Relaxed structures: I4/mmm CaO2(001) on I41/amd ThCl4(101)

9 cells of CaO2(001) on 2 of ThCl4(101), with [210] along [1-1-1]; the film is strained by +3.4% and −3.4% in the plane and +0.1% along its normal. The learned potential PET-MAD placed the film on the substrate, for up to three pairs of terminations. DFT then relaxed up to 6 Å on each side of the interface, with the rest of the substrate held and the rest of the film rigid, and the same atoms of each slab alone.

The interface (54 Ca, 64 Cl, 108 O and 16 Th atoms), relaxed in r2SCAN+rVV10:
242
Lattice="7.0828 0 0 -3.1266 13.6019 0 0 0 56" pbc="T T F"
Cl 1.329 1.014 7.196
Cl 3.307 7.815 7.196
Cl 4.927 3.7 8.006
Cl -0.177 10.5 8.006
Cl 4.715 0.202 8.444
Cl 1.523 4.472 8.45
Cl -0.39 7.003 8.444
Cl 3.501 11.273 8.45
Th 2.759 2.068 9.035
Th 4.737 8.869 9.035
Th -0.746 4.753 10.202
Th 1.232 11.554 10.202
Cl 0.502 2.384 10.729
Cl 4.401 6.602 10.72
Cl 2.48 9.184 10.729
Cl -0.704 13.403 10.72
Cl 4.152 3.109 11.122
Cl -0.953 9.91 11.122
Cl 1.133 6.18 11.574
Cl 3.111 12.981 11.574
Cl 6.011 4.511 13.142
Cl 0.906 11.312 13.142
Cl 1.096 0.822 13.688
Cl 3.074 7.623 13.688
Cl 4.637 1.496 14.043
Cl 2.731 4.035 14.043
Cl -0.468 8.297 14.043
Cl -2.373 10.836 14.043
Th 0.83 5.939 14.473
Th 2.808 12.74 14.473
Th 2.393 1.796 15.877
Th 4.371 8.597 15.877
Cl 0.491 3.7 16.307
Cl -1.415 6.239 16.307
Cl 2.469 10.501 16.307
Cl 0.563 13.04 16.307
Cl 0.149 0.112 16.663
Cl 2.127 6.913 16.663
Cl 4.295 3.223 17.209
Cl -0.81 10.024 17.209
Cl 2.054 1.542 18.76
Cl 4.033 8.343 18.76
Cl -0.882 4.654 19.307
Cl 1.096 11.455 19.307
Cl 5.858 1.065 19.662
Cl 2.659 5.327 19.662
Cl 0.753 7.866 19.662
Cl -2.446 12.128 19.662
Th 3.956 2.969 20.092
Th -1.149 9.77 20.092
Th 0.415 5.628 21.496
Th 2.393 12.429 21.496
Cl 3.618 0.731 21.926
Cl 1.712 3.27 21.926
Cl -1.487 7.532 21.926
Cl 3.69 10.071 21.926
Cl 5.253 3.943 22.282
Cl 0.149 10.744 22.282
Cl 0.338 0.254 22.828
Cl 2.316 7.055 22.828
Cl 0.069 5.398 24.413
Cl 2.09 12.19 24.494
Cl 2.228 1.626 24.877
Cl 4.123 8.512 24.902
Cl 0.551 9.007 25.044
Cl 3.761 4.866 25.094
Cl -1.31 11.671 25.129
Cl 5.789 2.319 25.185
Th 0.041 0.021 25.807
Th 1.976 6.799 25.776
Th 3.595 2.713 26.975
Th -1.474 9.501 26.965
Cl 1.599 4.535 27.517
Cl 5.033 0.467 27.745
Cl -0.171 7.19 27.654
Cl 3.88 11.488 27.78
Cl 1.507 1.054 27.969
Cl 3.413 7.833 27.966
Cl 0.497 10.688 28.139
Cl 5.091 4.308 28.303
O 3.529 1.958 30.508
O 2.043 5.029 30.608
O 3.458 9.56 30.61
O 1.933 12.601 30.636
O 0.75 0.545 30.686
O -0.737 3.464 30.703
O 4.897 6.552 30.652
O 0.558 8.152 30.659
O -0.925 11.196 30.671
Ca 1.211 10.336 31.236
Ca 5.676 1.195 31.447
Ca 4.19 4.236 31.358
Ca 2.688 7.258 31.371
Ca -0.266 13.33 31.435
Ca 1.381 2.715 31.491
Ca -0.109 5.687 31.469
Ca 4.017 11.759 31.502
Ca -1.592 8.7 31.607
O 3.537 2.001 32.018
O 2.052 4.947 32.111
O 4.792 6.443 32.148
O 0.538 7.844 32.129
O 3.271 9.497 32.102
O -0.933 10.915 32.145
O 1.832 12.52 32.133
O 0.706 0.384 32.178
O -0.745 3.448 32.2
O 1.316 10.42 33.949
O 5.726 1.395 33.958
O 1.502 2.886 33.959
O 4.267 4.402 33.954
O -0.014 5.935 33.96
O 2.812 7.419 33.954
O -1.511 8.965 33.966
O 4.105 11.978 33.961
O -0.168 13.484 33.956
Ca 0.607 8.083 34.625
Ca 0.751 0.508 34.678
Ca -0.726 3.526 34.663
Ca 2.08 5.047 34.655
Ca 4.876 6.523 34.726
Ca 3.386 9.553 34.727
Ca -0.879 11.095 34.656
Ca 1.912 12.574 34.672
Ca 3.558 2.002 34.759
O 5.647 1.132 35.422
O 1.365 2.643 35.422
O 4.165 4.155 35.422
O -0.117 5.666 35.422
O 2.683 7.177 35.422
O -1.599 8.689 35.422
O 1.202 10.2 35.422
O 4.002 11.711 35.422
O -0.28 13.223 35.422
O 0.705 0.376 37.237
O 3.506 1.888 37.237
O -0.777 3.399 37.237
O 2.024 4.91 37.237
O 4.824 6.422 37.237
O 0.542 7.933 37.237
O 3.343 9.444 37.237
O -0.939 10.956 37.237
O 1.861 12.467 37.237
Ca 5.647 1.132 37.99
Ca 1.365 2.643 37.99
Ca 4.165 4.155 37.99
Ca -0.117 5.666 37.99
Ca 2.683 7.177 37.99
Ca -1.599 8.689 37.99
Ca 1.202 10.2 37.99
Ca 4.002 11.711 37.99
Ca -0.28 13.223 37.99
O 0.705 0.376 38.742
O 3.506 1.888 38.742
O -0.777 3.399 38.742
O 2.024 4.91 38.742
O 4.824 6.422 38.742
O 0.542 7.933 38.742
O 3.343 9.444 38.742
O -0.939 10.956 38.742
O 1.861 12.467 38.742
O 5.647 1.132 40.558
O 1.365 2.643 40.558
O 4.165 4.155 40.558
O -0.117 5.666 40.558
O 2.683 7.177 40.558
O -1.599 8.689 40.558
O 1.202 10.2 40.558
O 4.002 11.711 40.558
O -0.28 13.223 40.558
Ca 0.705 0.376 41.31
Ca 3.506 1.888 41.31
Ca -0.777 3.399 41.31
Ca 2.024 4.91 41.31
Ca 4.824 6.422 41.31
Ca 0.542 7.933 41.31
Ca 3.343 9.444 41.31
Ca -0.939 10.956 41.31
Ca 1.861 12.467 41.31
O 5.647 1.132 42.063
O 1.365 2.643 42.063
O 4.165 4.155 42.063
O -0.117 5.666 42.063
O 2.683 7.177 42.063
O -1.599 8.689 42.063
O 1.202 10.2 42.063
O 4.002 11.711 42.063
O -0.28 13.223 42.063
O 0.705 0.376 43.878
O 3.506 1.888 43.878
O -0.777 3.399 43.878
O 2.024 4.91 43.878
O 4.824 6.422 43.878
O 0.542 7.933 43.878
O 3.343 9.444 43.878
O -0.939 10.956 43.878
O 1.861 12.467 43.878
Ca 5.641 1.129 44.614
Ca 1.359 2.64 44.614
Ca 4.159 4.151 44.614
Ca -0.123 5.663 44.614
Ca 2.678 7.174 44.614
Ca -1.605 8.685 44.614
Ca 1.196 10.197 44.614
Ca 3.996 11.708 44.614
Ca -0.286 13.219 44.614
O 0.696 0.373 45.376
O 3.496 1.885 45.376
O 6.297 3.396 45.376
O 2.014 4.907 45.376
O 4.815 6.419 45.376
O 0.533 7.93 45.376
O 3.333 9.441 45.376
O -0.949 10.953 45.376
O 1.851 12.464 45.376
O 5.65 1.13 47.222
O 1.368 2.642 47.222
O 4.169 4.153 47.222
O -0.114 5.664 47.222
O 2.687 7.176 47.222
O -1.595 8.687 47.222
O 1.205 10.198 47.222
O 4.005 11.71 47.222
O -0.277 13.221 47.222
Ca 0.706 0.368 47.909
Ca 3.506 1.879 47.909
Ca -0.776 3.39 47.909
Ca 2.025 4.902 47.909
Ca 4.825 6.413 47.909
Ca 0.543 7.924 47.909
Ca 3.343 9.436 47.909
Ca -0.939 10.947 47.909
Ca 1.862 12.458 47.909
O 5.644 1.117 48.731
O 1.362 2.628 48.731
O 4.163 4.139 48.731
O -0.12 5.651 48.731
O 2.681 7.162 48.731
O -1.601 8.673 48.731
O 1.199 10.185 48.731
O 4 11.696 48.731
O -0.283 13.207 48.731

The strained slab of I4/mmm CaO2(001) alone (54 Ca and 108 O atoms), relaxed in r2SCAN+rVV10:
162
Lattice="7.0828 0 0 -3.1266 13.6019 0 0 0 32" pbc="T T F"
O 0.757 0.51 6.964
O 3.558 2.018 6.964
O -0.725 3.534 6.963
O 2.077 5.044 6.964
O 4.879 6.56 6.965
O 0.597 8.072 6.964
O 3.398 9.582 6.964
O -0.886 11.093 6.965
O 1.914 12.6 6.964
Ca 5.675 1.205 7.774
Ca 1.391 2.716 7.772
Ca 4.192 4.226 7.773
Ca -0.091 5.738 7.774
Ca 2.71 7.25 7.773
Ca -1.571 8.762 7.773
Ca 1.23 10.274 7.773
Ca 4.03 11.785 7.774
Ca -0.252 13.297 7.772
O 0.72 0.419 8.465
O 3.519 1.933 8.466
O -0.763 3.44 8.464
O 2.036 4.951 8.465
O 4.835 6.459 8.465
O 0.553 7.971 8.465
O 3.354 9.484 8.465
O -0.927 10.996 8.465
O 1.874 12.511 8.465
O 5.753 1.389 10.29
O 1.47 2.901 10.29
O 4.272 4.411 10.289
O -0.01 5.924 10.29
O 2.79 7.434 10.289
O -1.493 8.945 10.289
O 1.308 10.456 10.29
O 4.108 11.968 10.289
O -0.174 13.479 10.289
Ca 0.762 0.508 11.009
Ca 3.563 2.02 11.007
Ca -0.72 3.53 11.012
Ca 2.081 5.043 11.007
Ca 4.882 6.554 11.007
Ca 0.599 8.065 11.009
Ca 3.4 9.576 11.009
Ca -0.882 11.088 11.007
Ca 1.918 12.598 11.01
O 5.655 1.139 11.757
O 1.373 2.651 11.757
O 4.173 4.162 11.757
O -0.109 5.673 11.757
O 2.691 7.185 11.757
O -1.591 8.696 11.757
O 1.21 10.207 11.757
O 4.01 11.719 11.757
O -0.272 13.23 11.757
O 0.713 0.384 13.572
O 3.514 1.895 13.572
O -0.769 3.406 13.572
O 2.032 4.918 13.572
O 4.832 6.429 13.572
O 0.55 7.94 13.572
O 3.351 9.451 13.572
O -0.932 10.963 13.572
O 1.869 12.474 13.572
Ca 5.655 1.139 14.325
Ca 1.373 2.651 14.325
Ca 4.173 4.162 14.325
Ca -0.109 5.673 14.325
Ca 2.691 7.185 14.325
Ca -1.591 8.696 14.325
Ca 1.21 10.207 14.325
Ca 4.01 11.719 14.325
Ca -0.272 13.23 14.325
O 0.713 0.384 15.077
O 3.514 1.895 15.077
O -0.769 3.406 15.077
O 2.032 4.918 15.077
O 4.832 6.429 15.077
O 0.55 7.94 15.077
O 3.351 9.451 15.077
O -0.932 10.963 15.077
O 1.869 12.474 15.077
O 5.655 1.139 16.892
O 1.373 2.651 16.892
O 4.173 4.162 16.892
O -0.109 5.673 16.892
O 2.691 7.185 16.892
O -1.591 8.696 16.892
O 1.21 10.207 16.892
O 4.01 11.719 16.892
O -0.272 13.23 16.892
Ca 0.713 0.384 17.645
Ca 3.514 1.895 17.645
Ca -0.769 3.406 17.645
Ca 2.032 4.918 17.645
Ca 4.832 6.429 17.645
Ca 0.55 7.94 17.645
Ca 3.351 9.451 17.645
Ca -0.932 10.963 17.645
Ca 1.869 12.474 17.645
O 5.655 1.139 18.397
O 1.373 2.651 18.397
O 4.173 4.162 18.397
O -0.109 5.673 18.397
O 2.691 7.185 18.397
O -1.591 8.696 18.397
O 1.21 10.207 18.397
O 4.01 11.719 18.397
O -0.272 13.23 18.397
O 0.713 0.384 20.213
O 3.514 1.895 20.213
O -0.769 3.406 20.213
O 2.032 4.918 20.213
O 4.832 6.429 20.213
O 0.55 7.94 20.213
O 3.351 9.451 20.213
O -0.932 10.963 20.213
O 1.869 12.474 20.213
Ca 5.649 1.136 20.948
Ca 1.367 2.647 20.948
Ca 4.167 4.159 20.948
Ca -0.115 5.67 20.948
Ca 2.685 7.181 20.948
Ca -1.597 8.692 20.948
Ca 1.204 10.204 20.948
Ca 4.004 11.715 20.948
Ca -0.278 13.226 20.948
O 0.704 0.38 21.71
O 3.504 1.892 21.71
O -0.778 3.403 21.71
O 2.022 4.914 21.71
O 4.823 6.426 21.71
O 0.541 7.937 21.71
O 3.341 9.448 21.71
O -0.941 10.96 21.71
O 1.859 12.471 21.71
O 5.658 1.138 23.556
O 1.376 2.649 23.556
O 4.176 4.16 23.556
O -0.106 5.672 23.556
O 2.695 7.183 23.556
O -1.588 8.694 23.556
O 1.213 10.205 23.556
O 4.013 11.717 23.556
O -0.269 13.228 23.556
Ca 0.714 0.375 24.244
Ca 3.514 1.886 24.244
Ca -0.768 3.397 24.244
Ca 2.033 4.909 24.244
Ca 4.833 6.42 24.244
Ca 0.551 7.931 24.244
Ca 3.351 9.443 24.244
Ca -0.931 10.954 24.244
Ca 1.87 12.465 24.244
O 5.652 1.124 25.066
O 1.37 2.635 25.066
O 4.17 4.146 25.066
O -0.112 5.658 25.066
O 2.689 7.169 25.066
O -1.593 8.681 25.066
O 1.207 10.192 25.066
O 4.008 11.703 25.066
O -0.275 13.214 25.066
